Relaxed point defects in Bi4GeSe7 (P-3m1)

Each is one defect in a periodic cell, named by the atoms that it adds and removes. Nearby atoms may have rearranged, and its site needn't be the most stable one. Unless it was free, the lattice is the bulk crystal's, which may come from another functional.

One Se vacancy (Bi28Ge7Se48, charge -2), loosely relaxed in r2SCAN+rVV10:
83
Lattice="8.2271 7.1249 0 10.2838 -3.5624 0 2.0568 3.5624 -22.8266" pbc="T T T"
Ge 16.459 7.128 -22.824
Se 10.283 1.176 -21.273
Se 4.113 4.734 -21.27
Se 8.223 4.74 -21.271
Se 12.338 4.734 -21.276
Se 16.449 4.736 -21.274
Se 10.282 8.301 -21.273
Se 14.399 8.303 -21.272
Bi 4.122 2.354 -19.285
Bi 8.241 2.36 -19.289
Bi 12.358 2.364 -19.282
Bi 6.177 5.919 -19.285
Bi 10.293 5.93 -19.285
Bi 14.402 5.926 -19.286
Bi 18.506 5.926 -19.289
Se 12.34 -0.032 -17.725
Se 6.182 3.524 -17.717
Se 10.29 3.538 -17.718
Se 14.407 3.542 -17.706
Se 8.228 7.093 -17.716
Se 12.347 7.086 -17.704
Se 16.446 7.092 -17.713
Se 10.25 1.213 -15.019
Se 4.161 4.758 -15.018
Se 10.281 8.297 -14.988
Se 6.151 1.208 -14.887
Se 8.23 4.759 -14.902
Se 12.343 4.754 -14.891
Se 16.46 4.821 -14.881
Bi 10.536 -1.05 -13.353
Bi 12.33 2.06 -13.393
Bi 14.38 5.962 -13.357
Bi 8.135 2.363 -13.323
Bi 3.81 2.559 -13.324
Bi 10.335 5.863 -13.315
Bi 6.205 6.026 -13.325
Se 6.123 3.554 -11.452
Se 8.276 0.009 -11.389
Se 10.338 3.504 -11.442
Se 14.394 3.503 -11.399
Se 8.231 7.184 -11.446
Se 12.283 7.182 -11.401
Bi 10.596 0.997 -9.523
Bi 14.147 1.05 -9.488
Bi 6.264 1.197 -9.522
Bi 2.064 1.505 -9.453
Bi 8.25 4.723 -9.488
Bi 16.422 4.663 -9.518
Bi 12.287 4.822 -9.524
Se 8.248 2.355 -7.96
Se 6.165 5.865 -7.966
Se 10.279 5.935 -7.952
Se 12.343 2.389 -7.856
Se 14.396 5.925 -7.943
Se 10.233 -1.197 -7.823
Se 4.146 2.349 -7.825
Se 4.107 0.026 -5.112
Se 8.216 0.04 -5.114
Se 12.34 0.032 -5.107
Se 6.177 3.595 -5.116
Se 10.277 3.601 -5.128
Se 14.395 3.596 -5.114
Se 8.219 7.145 -5.124
Bi 2.039 1.2 -3.547
Bi 6.157 1.203 -3.54
Bi 10.276 1.209 -3.543
Bi 14.399 1.198 -3.54
Bi 8.223 4.762 -3.543
Bi 12.33 4.759 -3.545
Bi 16.448 4.77 -3.546
Se 6.173 -1.177 -1.559
Se 10.283 -1.173 -1.558
Se 4.114 2.387 -1.557
Se 8.227 2.386 -1.557
Se 12.341 2.385 -1.556
Se 16.46 2.389 -1.556
Se 10.285 5.954 -1.552
Ge 4.113 0.005 -0.001
Ge 8.227 -0.003 -0.001
Ge 12.332 0.007 -0.002
Ge 6.167 3.562 -0.003
Ge 10.283 3.564 -0.001
Ge 8.236 7.115 0.001

One Se vacancy (Bi28Ge7Se48, charge -1, atomic moments summing to 0.6 μB), loosely relaxed in r2SCAN+rVV10:
83
Lattice="8.2271 7.1249 0 10.2838 -3.5624 0 2.0568 3.5624 -22.8266" pbc="T T T"
Se 10.283 1.176 -21.273
Se 4.111 4.734 -21.272
Se 8.222 4.738 -21.274
Se 12.338 4.736 -21.276
Se 16.452 4.738 -21.274
Se 10.281 8.302 -21.273
Se 14.396 8.301 -21.272
Bi 4.122 2.357 -19.293
Bi 8.236 2.36 -19.298
Bi 12.354 2.364 -19.292
Bi 6.179 5.921 -19.294
Bi 10.292 5.927 -19.295
Bi 14.403 5.925 -19.295
Bi 18.51 5.925 -19.298
Se 12.34 -0.03 -17.728
Se 6.178 3.528 -17.722
Se 10.288 3.537 -17.726
Se 14.408 3.539 -17.715
Se 8.228 7.092 -17.723
Se 12.345 7.087 -17.715
Se 16.447 7.095 -17.72
Se 10.251 1.205 -14.989
Se 14.429 1.2 -14.995
Se 10.28 8.304 -14.971
Se 6.111 1.219 -14.861
Se 12.352 4.719 -14.874
Se 8.229 4.762 -14.911
Se 16.49 4.83 -14.862
Bi 12.331 2.146 -13.382
Bi 10.475 -1.089 -13.329
Bi 8.167 2.37 -13.331
Bi 3.893 2.509 -13.323
Bi 10.313 5.891 -13.33
Bi 6.194 5.994 -13.336
Bi 14.388 5.952 -13.328
Se 8.265 0.004 -11.399
Se 10.319 3.522 -11.441
Se 14.397 3.52 -11.401
Se 6.134 3.557 -11.444
Se 8.228 7.166 -11.442
Se 12.306 7.164 -11.403
Bi 10.508 1.051 -9.52
Bi 14.206 1.087 -9.515
Bi 6.232 1.191 -9.511
Bi 2.066 1.417 -9.462
Bi 8.24 4.734 -9.513
Bi 16.432 4.693 -9.504
Bi 12.311 4.796 -9.513
Se 8.287 2.342 -7.981
Se 6.135 5.855 -7.981
Se 10.274 5.968 -7.967
Se 4.146 2.356 -7.853
Se 12.346 2.383 -7.871
Se 14.394 5.924 -7.93
Se 10.252 -1.2 -7.846
Se 4.108 0.027 -5.106
Se 8.22 0.036 -5.11
Se 12.339 0.03 -5.104
Se 6.176 3.593 -5.112
Se 10.279 3.6 -5.117
Se 14.396 3.596 -5.109
Se 8.216 7.15 -5.118
Bi 2.042 1.199 -3.538
Bi 6.16 1.203 -3.533
Bi 10.276 1.206 -3.536
Bi 14.397 1.199 -3.534
Bi 8.221 4.763 -3.536
Bi 12.332 4.76 -3.536
Bi 16.447 4.768 -3.538
Se 6.174 -1.175 -1.557
Se 10.285 -1.172 -1.557
Se 4.114 2.388 -1.558
Se 8.229 2.388 -1.558
Se 12.343 2.385 -1.556
Se 16.455 2.388 -1.556
Se 10.284 5.951 -1.553
Ge 4.112 0.004 0
Ge 8.227 -0.002 -0.003
Ge 12.333 0.007 -0.003
Ge 6.167 3.563 -0.003
Ge 10.284 3.563 -0.001
Ge 14.402 3.565 0.001
Ge 8.234 7.116 0

One Bi vacancy (Bi27Ge7Se49, charge -3), relaxed in r2SCAN+rVV10:
83
Lattice="8.2271 7.1249 0 10.2838 -3.5624 0 2.0568 3.5624 -22.8266" pbc="T T T"
Ge 10.273 3.57 -22.771
Ge 14.397 3.585 -22.785
Ge 8.224 7.133 -22.788
Ge 10.297 10.669 -22.782
Ge 6.001 3.571 -22.72
Ge 12.417 6.985 -22.71
Ge 16.531 7.267 -22.719
Se 10.235 1.198 -21.29
Se 4.115 4.703 -21.295
Se 8.253 4.74 -21.286
Se 12.371 4.747 -21.297
Se 16.436 4.725 -21.29
Se 10.264 8.316 -21.289
Se 14.387 8.297 -21.32
Bi 4.038 2.4 -19.225
Bi 8.307 2.41 -19.231
Bi 10.277 5.787 -19.243
Bi 14.406 5.833 -19.222
Bi 6.056 5.99 -19.25
Bi 18.63 5.987 -19.243
Se 8.234 7.089 -17.764
Se 12.356 -0.018 -17.733
Se 10.262 3.525 -17.729
Se 14.381 3.547 -17.747
Se 6.121 3.553 -17.717
Se 12.349 7.058 -17.715
Se 16.488 7.127 -17.719
Se 6.171 1.212 -14.96
Se 10.291 1.216 -14.967
Se 14.391 1.213 -14.966
Se 8.223 4.774 -14.973
Se 12.341 4.763 -14.967
Se 16.464 4.775 -14.969
Se 10.283 8.329 -14.971
Bi 4.105 2.383 -13.399
Bi 8.229 2.387 -13.397
Bi 12.34 2.38 -13.39
Bi 6.174 5.941 -13.402
Bi 10.281 5.945 -13.401
Bi 14.4 5.938 -13.4
Bi 18.507 5.943 -13.4
Se 8.227 0.001 -11.437
Se 12.343 -0.002 -11.43
Se 6.168 3.563 -11.437
Se 10.281 3.559 -11.431
Se 14.399 3.567 -11.43
Se 8.226 7.123 -11.43
Se 12.341 7.121 -11.438
Bi 2.059 1.179 -9.479
Bi 6.172 1.18 -9.483
Bi 10.287 1.181 -9.481
Bi 14.394 1.179 -9.486
Bi 8.226 4.743 -9.482
Bi 12.344 4.741 -9.485
Bi 16.455 4.743 -9.477
Se 10.287 -1.208 -7.902
Se 8.226 2.348 -7.903
Se 4.117 2.352 -7.904
Se 12.341 2.352 -7.906
Se 6.165 5.916 -7.903
Se 10.285 5.911 -7.908
Se 14.393 5.917 -7.906
Se 4.107 0.016 -5.101
Se 8.2 0.021 -5.116
Se 12.345 0.05 -5.112
Se 6.168 3.601 -5.105
Se 10.29 3.591 -5.095
Se 14.378 3.597 -5.098
Se 8.246 7.144 -5.117
Bi 2.042 1.193 -3.495
Bi 6.174 1.197 -3.491
Bi 10.285 1.2 -3.495
Bi 14.385 1.191 -3.489
Bi 8.208 4.774 -3.492
Bi 12.335 4.766 -3.496
Bi 16.444 4.774 -3.496
Se 6.226 -1.189 -1.617
Se 10.281 -1.188 -1.601
Se 12.294 2.347 -1.61
Se 4.117 2.411 -1.598
Se 8.2 2.375 -1.603
Se 16.478 2.378 -1.598
Se 10.266 6.001 -1.598

One Ge vacancy (Bi28Ge6Se49, charge -2), relaxed in r2SCAN+rVV10:
83
Lattice="8.2271 7.1249 0 10.2838 -3.5624 0 2.0568 3.5624 -22.8266" pbc="T T T"
Ge 8.273 7.174 -22.816
Se 10.219 1.204 -21.274
Se 8.226 4.731 -21.26
Se 12.346 4.728 -21.283
Se 4.172 4.767 -21.268
Se 16.469 4.756 -21.278
Se 10.274 8.252 -21.274
Se 14.369 8.301 -21.276
Bi 8.288 2.339 -19.365
Bi 12.331 2.364 -19.358
Bi 6.134 5.879 -19.377
Bi 10.272 5.984 -19.378
Bi 4.127 2.384 -19.344
Bi 14.398 5.926 -19.335
Bi 18.534 5.903 -19.342
Se 12.339 -0.017 -17.756
Se 10.298 3.501 -17.757
Se 14.372 3.531 -17.761
Se 12.358 7.111 -17.756
Se 16.461 7.069 -17.755
Se 6.129 3.545 -17.748
Se 8.258 7.116 -17.75
Se 8.227 4.77 -14.951
Se 6.172 1.211 -14.945
Se 10.282 1.204 -14.942
Se 14.393 1.215 -14.943
Se 12.338 4.773 -14.947
Se 16.452 4.769 -14.947
Se 10.287 8.338 -14.943
Bi 4.11 2.384 -13.37
Bi 8.226 2.382 -13.37
Bi 12.337 2.382 -13.369
Bi 6.166 5.943 -13.372
Bi 10.281 5.944 -13.373
Bi 14.395 5.944 -13.371
Bi 18.508 5.944 -13.369
Se 8.224 -0.003 -11.412
Se 12.339 0.001 -11.416
Se 6.17 3.563 -11.411
Se 10.283 3.562 -11.414
Se 14.396 3.561 -11.417
Se 8.227 7.123 -11.413
Se 12.342 7.127 -11.416
Bi 2.058 1.18 -9.46
Bi 6.171 1.181 -9.457
Bi 10.285 1.181 -9.456
Bi 14.4 1.181 -9.456
Bi 8.229 4.742 -9.459
Bi 12.34 4.742 -9.458
Bi 16.456 4.74 -9.458
Se 10.279 -1.214 -7.885
Se 4.113 2.355 -7.881
Se 8.229 2.351 -7.881
Se 12.339 2.354 -7.877
Se 6.173 5.91 -7.884
Se 10.284 5.92 -7.887
Se 14.394 5.913 -7.883
Se 8.209 0.011 -5.075
Se 12.31 0.006 -5.078
Se 4.103 0.052 -5.072
Se 6.195 3.591 -5.07
Se 10.272 3.624 -5.076
Se 14.439 3.577 -5.085
Se 8.229 7.144 -5.076
Bi 2.036 1.221 -3.483
Bi 6.17 1.2 -3.498
Bi 14.437 1.244 -3.459
Bi 16.443 4.745 -3.497
Bi 8.245 4.761 -3.481
Bi 12.284 4.787 -3.467
Bi 10.299 1.141 -3.449
Se 6.194 -1.178 -1.559
Se 10.291 -1.128 -1.563
Se 4.093 2.369 -1.558
Se 8.215 2.396 -1.552
Se 12.336 2.379 -1.574
Se 16.4 2.352 -1.559
Se 10.344 5.913 -1.565
Ge 8.237 -0.053 -0.001
Ge 4.054 0.015 0.001
Ge 12.306 -0.034 -0.024
Ge 14.476 3.544 -0.006
Ge 10.28 3.621 -0.007

One Ge vacancy (Bi28Ge6Se49, charge -1, atomic moments summing to 0.7 μB), relaxed in r2SCAN+rVV10:
83
Lattice="8.2271 7.1249 0 10.2838 -3.5624 0 2.0568 3.5624 -22.8266" pbc="T T T"
Ge 10.289 3.502 -22.822
Ge 8.276 7.166 -22.817
Se 10.229 1.194 -21.29
Se 8.237 4.734 -21.265
Se 12.356 4.714 -21.301
Se 16.485 4.747 -21.299
Se 4.174 4.79 -21.304
Se 10.268 8.232 -21.307
Se 14.376 8.311 -21.295
Bi 8.294 2.334 -19.382
Bi 4.126 2.39 -19.361
Bi 6.139 5.886 -19.384
Bi 14.404 5.936 -19.353
Bi 10.281 5.977 -19.377
Bi 12.332 2.367 -19.342
Bi 18.547 5.902 -19.35
Se 12.35 -0.031 -17.764
Se 6.125 3.539 -17.779
Se 10.293 3.497 -17.764
Se 14.377 3.552 -17.774
Se 8.267 7.11 -17.763
Se 12.377 7.131 -17.778
Se 16.476 7.054 -17.776
Se 8.225 4.768 -14.95
Se 6.174 1.21 -14.945
Se 10.281 1.202 -14.94
Se 14.393 1.215 -14.944
Se 12.337 4.776 -14.948
Se 16.455 4.767 -14.944
Se 10.287 8.335 -14.941
Bi 4.11 2.384 -13.369
Bi 8.224 2.382 -13.368
Bi 12.336 2.383 -13.369
Bi 6.165 5.943 -13.368
Bi 10.28 5.943 -13.37
Bi 14.395 5.944 -13.369
Bi 18.508 5.943 -13.365
Se 8.224 -0.004 -11.411
Se 12.342 0.002 -11.417
Se 6.171 3.561 -11.41
Se 10.283 3.562 -11.414
Se 14.394 3.562 -11.418
Se 8.224 7.122 -11.412
Se 12.341 7.127 -11.417
Bi 2.058 1.181 -9.463
Bi 6.171 1.18 -9.459
Bi 10.286 1.181 -9.459
Bi 14.401 1.181 -9.46
Bi 8.23 4.741 -9.46
Bi 12.341 4.742 -9.461
Bi 16.456 4.74 -9.459
Se 10.278 -1.212 -7.888
Se 8.229 2.348 -7.881
Se 4.11 2.356 -7.884
Se 12.34 2.355 -7.879
Se 6.173 5.908 -7.885
Se 10.285 5.921 -7.889
Se 14.392 5.913 -7.884
Se 8.19 -0.007 -5.056
Se 12.301 0.013 -5.068
Se 4.09 0.069 -5.055
Se 6.19 3.571 -5.06
Se 10.275 3.627 -5.071
Se 14.444 3.584 -5.054
Se 8.219 7.156 -5.07
Bi 10.29 1.148 -3.453
Bi 2.023 1.222 -3.479
Bi 6.165 1.19 -3.479
Bi 14.432 1.236 -3.451
Bi 16.446 4.738 -3.475
Bi 8.241 4.759 -3.494
Bi 12.276 4.791 -3.451
Se 12.327 2.383 -1.568
Se 6.189 -1.187 -1.538
Se 10.299 -1.109 -1.527
Se 16.396 2.332 -1.526
Se 4.08 2.377 -1.534
Se 8.208 2.411 -1.531
Se 10.337 5.926 -1.546
Ge 4.043 0.023 -0.001
Ge 12.298 -0.032 -0.018
Ge 14.481 3.54 -0.001
Ge 10.286 3.629 -0.013

One interstitial Se atom (Bi28Ge7Se50, charge -2), loosely relaxed in r2SCAN+rVV10:
85
Lattice="8.2271 7.1249 0 10.2838 -3.5624 0 2.0568 3.5624 -22.8266" pbc="T T T"
Se 4.456 4.719 -21.714
Se 9.861 1.212 -21.574
Se 16.487 4.812 -21.45
Se 12.397 4.738 -21.39
Se 8.228 4.784 -21.449
Se 10.281 8.312 -21.395
Se 14.297 8.323 -21.406
Se 12.407 1.425 -19.81
Bi 8.17 2.435 -19.502
Bi 10.339 5.976 -19.469
Bi 14.39 5.99 -19.476
Bi 6.151 6.061 -19.448
Bi 3.899 2.677 -19.275
Bi 18.724 6.198 -19.308
Se 8.215 7.183 -17.987
Se 6.072 3.662 -17.873
Se 12.377 7.127 -17.925
Se 16.495 7.223 -17.901
Se 9.945 3.755 -17.717
Se 14.697 3.791 -17.675
Bi 12.315 2.203 -17.301
Se 2.036 2.825 -17.159
Se 6.15 1.152 -14.868
Se 10.269 1.136 -14.793
Se 4.095 4.697 -14.797
Se 8.199 4.73 -14.83
Se 12.32 4.681 -14.814
Se 16.493 4.731 -14.848
Se 10.265 8.119 -14.719
Bi 8.182 2.33 -13.275
Bi 6.172 5.896 -13.259
Bi 14.415 5.881 -13.296
Bi 4.104 2.262 -13.233
Bi 12.332 2.307 -13.174
Bi 10.258 5.813 -13.179
Bi 18.499 5.845 -13.206
Se 8.215 -0.06 -11.342
Se 12.35 -0.07 -11.306
Se 10.251 3.421 -11.266
Se 6.152 3.511 -11.342
Se 14.386 3.527 -11.329
Se 12.353 7.046 -11.328
Se 8.209 7.055 -11.302
Bi 2.059 1.11 -9.358
Bi 6.162 1.127 -9.389
Bi 10.278 1.104 -9.364
Bi 14.389 1.133 -9.385
Bi 8.214 4.67 -9.357
Bi 12.33 4.669 -9.385
Bi 16.446 4.692 -9.364
Se 10.286 -1.296 -7.795
Se 4.117 2.31 -7.817
Se 8.211 2.283 -7.8
Se 12.335 2.288 -7.81
Se 10.276 5.843 -7.813
Se 6.157 5.874 -7.81
Se 14.375 5.872 -7.822
Se 8.209 -0.004 -5.265
Se 4.112 -0.008 -5.231
Se 12.368 0.044 -5.198
Se 6.157 3.622 -5.218
Se 10.317 3.562 -5.21
Se 14.376 3.597 -5.228
Se 8.296 7.113 -5.247
Bi 6.21 1.192 -3.659
Bi 12.358 4.735 -3.673
Bi 2.069 1.186 -3.65
Bi 10.295 1.202 -3.61
Bi 14.421 1.215 -3.618
Bi 8.225 4.773 -3.593
Bi 16.498 4.781 -3.649
Se 6.315 -1.19 -1.843
Se 12.212 2.342 -1.783
Se 4.161 2.435 -1.759
Se 10.289 -1.224 -1.71
Se 8.193 2.38 -1.739
Se 16.535 2.397 -1.711
Se 10.247 5.987 -1.735
Ge 0.235 0.015 -0.262
Ge 4.202 0.14 -0.21
Ge 8.139 -0.076 -0.114
Ge 12.472 0.042 -0.088
Ge 6.249 3.702 -0.116
Ge 14.246 3.695 -0.071
Ge 10.297 3.371 0.001

One interstitial Se atom (Bi28Ge7Se50, charge -1, atomic moments summing to 0.7 μB), loosely relaxed in r2SCAN+rVV10:
85
Lattice="8.2271 7.1249 0 10.2838 -3.5624 0 2.0568 3.5624 -22.8266" pbc="T T T"
Ge 12.339 6.919 -22.807
Ge 16.31 7.263 -22.805
Se 4.504 4.697 -21.664
Se 9.89 1.204 -21.457
Se 12.373 4.743 -21.357
Se 8.221 4.754 -21.409
Se 16.476 4.802 -21.386
Se 10.287 8.278 -21.365
Se 14.32 8.334 -21.396
Se 12.616 1.477 -19.93
Bi 8.152 2.41 -19.45
Bi 10.366 5.946 -19.451
Bi 6.14 6.014 -19.406
Bi 14.4 5.99 -19.44
Bi 18.618 6.033 -19.308
Bi 3.908 2.621 -19.248
Se 8.217 7.148 -17.929
Se 12.357 7.126 -17.881
Se 16.472 7.181 -17.857
Se 6.05 3.642 -17.803
Se 9.98 3.717 -17.716
Se 14.74 3.828 -17.649
Bi 12.377 2.227 -17.376
Se 1.97 2.876 -17.23
Se 6.144 1.156 -14.923
Se 8.191 4.739 -14.884
Se 12.317 4.685 -14.873
Se 16.497 4.742 -14.883
Se 10.269 1.144 -14.85
Se 14.368 1.147 -14.849
Se 10.265 8.14 -14.785
Bi 4.101 2.271 -13.286
Bi 8.181 2.334 -13.337
Bi 6.169 5.902 -13.307
Bi 14.404 5.886 -13.349
Bi 18.5 5.856 -13.256
Bi 12.325 2.314 -13.233
Bi 10.254 5.829 -13.244
Se 8.209 -0.055 -11.386
Se 6.156 3.514 -11.387
Se 14.383 3.533 -11.37
Se 8.204 7.056 -11.353
Se 12.343 7.057 -11.376
Se 12.348 -0.062 -11.347
Se 10.243 3.442 -11.315
Bi 2.052 1.115 -9.397
Bi 6.159 1.13 -9.427
Bi 10.271 1.115 -9.407
Bi 14.388 1.135 -9.427
Bi 8.211 4.679 -9.392
Bi 12.329 4.678 -9.427
Bi 16.444 4.698 -9.401
Se 4.111 2.312 -7.855
Se 12.333 2.297 -7.851
Se 14.37 5.876 -7.856
Se 10.284 -1.285 -7.83
Se 8.205 2.287 -7.833
Se 6.154 5.879 -7.842
Se 10.27 5.853 -7.842
Se 4.093 0.003 -5.197
Se 8.198 -0.008 -5.22
Se 12.371 0.056 -5.162
Se 6.158 3.629 -5.185
Se 10.309 3.563 -5.179
Se 14.383 3.603 -5.184
Se 8.249 7.148 -5.19
Bi 2.066 1.193 -3.613
Bi 6.202 1.201 -3.648
Bi 10.303 1.211 -3.575
Bi 14.411 1.224 -3.605
Bi 12.34 4.736 -3.648
Bi 8.228 4.771 -3.566
Bi 16.491 4.793 -3.615
Se 6.242 -1.145 -1.738
Se 12.226 2.333 -1.743
Se 4.153 2.419 -1.705
Se 8.184 2.379 -1.7
Se 10.268 6.006 -1.689
Se 10.279 -1.22 -1.642
Se 16.574 2.4 -1.65
Ge 8.421 7.095 -0.26
Ge 4.276 0.159 -0.19
Ge 8.169 -0.086 -0.054
Ge 12.469 0.029 -0.075
Ge 6.276 3.706 -0.097

One interstitial Bi atom (Bi29Ge7Se49, charge +5), loosely relaxed in r2SCAN+rVV10:
85
Lattice="8.2271 7.1249 0 10.2838 -3.5624 0 2.0568 3.5624 -22.8266" pbc="T T T"
Se 10.337 1.141 -21.383
Se 4.16 4.723 -21.393
Se 8.213 4.698 -21.379
Se 10.318 8.36 -21.394
Se 12.304 4.606 -21.303
Se 14.365 8.247 -21.269
Se 16.559 4.783 -21.182
Bi 4.236 2.234 -19.651
Bi 12.217 2.475 -19.584
Bi 8.357 2.33 -19.503
Bi 6.271 5.884 -19.46
Bi 14.356 5.975 -19.447
Bi 18.347 5.863 -19.329
Bi 10.268 6.001 -19.343
Se 6.361 3.439 -17.908
Se 10.292 3.626 -17.879
Se 14.409 3.389 -17.768
Se 8.208 7.076 -17.768
Se 16.321 7.066 -17.83
Se 12.337 7.151 -17.835
Bi 3.732 4.321 -17.013
Se 11.298 0.39 -16.939
Se 10.313 1.241 -14.955
Se 6.105 1.242 -14.871
Se 12.382 4.75 -14.872
Se 8.218 4.809 -14.889
Se 16.531 4.815 -14.897
Se 10.311 8.324 -14.869
Se 14.443 1.227 -14.474
Bi 8.033 2.464 -13.288
Bi 10.327 5.928 -13.35
Bi 14.448 5.948 -13.339
Bi 18.563 5.961 -13.293
Bi 6.406 6.127 -13.2
Bi 4.065 2.205 -13.121
Bi 12.286 2.557 -13.05
Se 8.248 0.018 -11.362
Se 6.259 3.561 -11.432
Se 14.386 3.573 -11.375
Se 8.291 7.192 -11.375
Se 12.361 0.011 -11.312
Se 10.264 3.608 -11.321
Se 12.362 7.075 -11.339
Bi 6.224 1.174 -9.42
Bi 10.277 1.177 -9.437
Bi 14.387 1.202 -9.362
Bi 12.35 4.738 -9.355
Bi 16.482 4.789 -9.378
Bi 2.121 1.212 -9.348
Bi 8.237 4.777 -9.326
Se 10.295 -1.191 -7.83
Se 12.372 2.331 -7.824
Se 4.15 2.369 -7.822
Se 8.244 2.371 -7.835
Se 6.178 5.941 -7.812
Se 10.305 5.923 -7.797
Se 14.425 5.945 -7.826
Se 4.121 0.006 -5.182
Se 8.244 0.029 -5.184
Se 12.345 0.009 -5.185
Se 6.169 3.561 -5.186
Se 10.312 3.579 -5.199
Se 14.423 3.583 -5.189
Se 8.255 7.137 -5.193
Bi 2.063 1.191 -3.657
Bi 6.169 1.183 -3.66
Bi 8.263 4.746 -3.686
Bi 16.45 4.763 -3.657
Bi 10.31 1.188 -3.623
Bi 14.401 1.203 -3.641
Bi 12.354 4.74 -3.619
Se 6.211 -1.253 -1.628
Se 10.35 -1.132 -1.63
Se 4.14 2.382 -1.604
Se 8.216 2.384 -1.602
Se 12.37 2.386 -1.611
Se 16.448 2.374 -1.629
Se 10.287 5.875 -1.626
Ge 14.531 3.516 -0.307
Ge 10.186 3.63 -0.272
Ge 12.265 -0.08 -0.198
Ge 8.235 -0.063 -0.144
Ge 4.137 0.158 -0.128
Ge 6.23 3.531 -0.144
Ge 8.291 7.052 -0.076

One interstitial Bi atom (Bi29Ge7Se49, charge +3), relaxed in r2SCAN+rVV10:
85
Lattice="8.2271 7.1249 0 10.2838 -3.5624 0 2.0568 3.5624 -22.8266" pbc="T T T"
Se 4.116 4.71 -21.401
Se 8.248 4.718 -21.41
Se 16.461 4.753 -21.395
Se 14.405 8.31 -21.356
Se 10.289 1.173 -21.303
Se 12.344 4.725 -21.344
Se 10.302 8.297 -21.348
Bi 6.19 5.923 -19.834
Bi 4.022 2.334 -19.405
Bi 12.311 2.285 -19.442
Bi 8.322 2.356 -19.424
Bi 10.393 5.832 -19.433
Bi 14.45 6.032 -19.427
Bi 18.484 5.979 -19.428
Se 6.168 3.521 -17.905
Se 14.399 3.565 -17.944
Se 8.259 7.077 -17.938
Se 12.315 -0.048 -17.806
Se 10.333 3.504 -17.809
Se 12.354 7.081 -17.828
Se 16.471 7.129 -17.805
Bi 6.171 5.931 -16.365
Se 6.159 1.178 -14.836
Se 10.27 1.217 -14.815
Se 12.296 4.791 -14.837
Se 10.299 8.355 -14.842
Se 14.369 1.23 -14.68
Se 8.215 4.746 -14.678
Se 16.455 4.768 -14.705
Bi 4.125 2.332 -13.233
Bi 8.191 2.275 -13.206
Bi 12.232 2.453 -13.205
Bi 10.316 6.01 -13.229
Bi 14.311 5.957 -13.236
Bi 18.593 5.982 -13.223
Bi 6.153 5.947 -12.842
Se 8.206 -0.02 -11.303
Se 12.343 0.001 -11.31
Se 6.159 3.533 -11.257
Se 10.261 3.586 -11.31
Se 12.331 7.132 -11.328
Se 8.239 7.151 -11.252
Se 14.361 3.583 -11.246
Bi 10.276 1.188 -9.405
Bi 2.062 1.218 -9.308
Bi 6.182 1.157 -9.304
Bi 14.378 1.18 -9.315
Bi 8.224 4.748 -9.319
Bi 12.293 4.754 -9.31
Bi 16.446 4.755 -9.312
Se 10.289 -1.179 -7.785
Se 8.227 2.344 -7.788
Se 4.118 2.36 -7.758
Se 12.309 2.367 -7.788
Se 6.16 5.911 -7.769
Se 10.263 5.937 -7.756
Se 14.374 5.907 -7.755
Se 4.117 0.023 -5.157
Se 8.23 0.027 -5.161
Se 12.348 0.023 -5.159
Se 6.173 3.576 -5.16
Se 10.29 3.581 -5.162
Se 14.401 3.587 -5.16
Se 8.232 7.15 -5.161
Bi 2.057 1.193 -3.607
Bi 6.174 1.198 -3.602
Bi 10.279 1.191 -3.606
Bi 14.396 1.189 -3.597
Bi 12.35 4.75 -3.611
Bi 8.228 4.755 -3.608
Bi 16.456 4.758 -3.591
Se 6.185 -1.19 -1.617
Se 10.292 -1.177 -1.619
Se 4.124 2.4 -1.614
Se 8.245 2.366 -1.61
Se 12.365 2.388 -1.611
Se 16.473 2.385 -1.622
Se 10.27 5.935 -1.606
Ge 12.358 -0.017 -0.151
Ge 14.307 3.615 -0.165
Ge 8.24 7.01 -0.153
Ge 4.122 -0.022 -0.127
Ge 8.33 0.019 -0.143
Ge 6.193 3.555 -0.145
Ge 10.283 3.563 -0.059
